Relaxed structures: F-43m YNiBi(100) on I-42m Cu2CdSiTe4(001)

2 cells of YNiBi(100) on 1 of Cu2CdSiTe4(001), with [001] along [100]; the film is strained by −4.8% and −4.8% in the plane and +2.8% along its normal. The learned potential PET-MAD placed the film on the substrate, for up to three pairs of terminations. DFT then relaxed up to 6 Å on each side of the interface, with the rest of the substrate held and the rest of the film rigid, and the same atoms of each slab alone.

The interface (14 Bi, 4 Cd, 8 Cu, 14 Ni, 4 Si, 16 Te and 14 Y atoms), relaxed in r2SCAN+rVV10:
74
Lattice="6.1193 0 0 0 6.1193 0 0 0 60.48" pbc="T T F"
Cu 3.054 0.032 7.695
Te 4.938 1.543 7.702
Te 1.202 4.6 7.699
Cd 3.054 3.055 9.239
Si 6.117 0.001 9.335
Te 1.423 1.406 10.908
Te 4.691 4.713 10.903
Cu 3.06 0 12.257
Cu 0 3.06 12.257
Te 4.465 1.655 13.613
Te 1.655 4.465 13.613
Cd 0 0 15.204
Si 3.06 3.06 15.204
Te 1.655 1.655 16.795
Te 4.465 4.465 16.795
Cu 3.06 0 18.151
Cu 0 3.06 18.151
Te 4.714 1.405 19.506
Te 1.405 4.714 19.506
Si 0 0 21.098
Cd 3.06 3.06 21.098
Te 1.405 1.405 22.689
Te 4.714 4.714 22.689
Cu 3.06 0 24.045
Cu 0 3.06 24.045
Te 4.446 1.677 25.396
Te 1.677 4.436 25.397
Cd 6.115 6.112 26.863
Si 3.058 3.052 27.056
Te 1.645 1.492 28.583
Te 4.473 4.606 28.584
Cu 6.119 3.048 29.825
Ni 3.057 6.105 30.035
Bi 4.595 1.491 31.604
Bi 1.52 4.6 31.608
Y 1.536 1.537 31.729
Y 4.578 4.554 31.729
Ni 3.058 3.044 33.33
Ni 6.117 6.105 33.322
Y 4.585 1.516 34.946
Y 1.529 4.573 34.945
Bi 1.525 1.512 34.987
Bi 4.59 4.577 34.987
Ni 6.117 3.044 36.609
Ni 3.058 6.104 36.609
Y 1.528 1.515 38.261
Bi 4.587 1.515 38.261
Bi 1.528 4.574 38.261
Y 4.587 4.574 38.261
Ni 3.058 3.044 39.913
Ni 6.117 6.104 39.913
Bi 1.528 1.515 41.564
Y 4.587 1.515 41.564
Y 1.528 4.574 41.564
Bi 4.587 4.574 41.564
Ni 6.117 3.044 43.216
Ni 3.058 6.104 43.216
Y 1.528 1.515 44.868
Bi 4.587 1.515 44.868
Bi 1.528 4.574 44.868
Y 4.587 4.574 44.868
Ni 3.058 3.044 46.52
Ni 6.117 6.104 46.52
Bi 1.528 1.517 48.13
Bi 4.59 4.578 48.13
Y 4.587 1.518 48.186
Y 1.53 4.576 48.185
Ni 0 3.05 49.795
Ni 3.058 6.108 49.795
Y 1.528 1.518 51.385
Y 4.591 4.581 51.386
Bi 4.549 1.561 51.527
Bi 1.567 4.541 51.528
Ni 6.113 6.11 52.797

The strained slab of F-43m YNiBi(100) alone (14 Bi, 14 Ni and 14 Y atoms), relaxed in r2SCAN+rVV10:
42
Lattice="6.1193 0 0 0 6.1193 0 0 0 35.84" pbc="T T F"
Ni 3.058 6.1 6.681
Bi 4.634 1.557 7.944
Bi 1.481 4.525 7.946
Y 1.528 1.511 8.09
Y 4.586 4.571 8.09
Ni 3.058 3.04 9.701
Ni 6.117 6.101 9.702
Bi 1.523 1.516 11.34
Y 4.581 1.504 11.305
Y 1.536 4.578 11.306
Bi 4.594 4.564 11.34
Ni 0 3.04 12.965
Ni 3.059 6.099 12.965
Y 1.529 1.51 14.617
Bi 4.589 1.51 14.617
Bi 1.529 4.57 14.617
Y 4.589 4.57 14.617
Ni 3.059 3.04 16.268
Ni 0 6.099 16.268
Bi 1.529 1.51 17.92
Y 4.589 1.51 17.92
Y 1.529 4.57 17.92
Bi 4.589 4.57 17.92
Ni 0 3.04 19.572
Ni 3.059 6.099 19.572
Y 1.529 1.51 21.223
Bi 4.589 1.51 21.223
Bi 1.529 4.57 21.223
Y 4.589 4.57 21.223
Ni 3.059 3.04 22.875
Ni 0 6.099 22.875
Bi 1.53 1.512 24.486
Y 4.589 1.513 24.541
Y 1.532 4.571 24.54
Bi 4.592 4.574 24.485
Ni 0.002 3.046 26.15
Ni 3.059 6.103 26.151
Y 1.529 1.513 27.74
Y 4.592 4.576 27.742
Bi 4.551 1.557 27.883
Bi 1.568 4.537 27.884
Ni 6.115 6.105 29.152
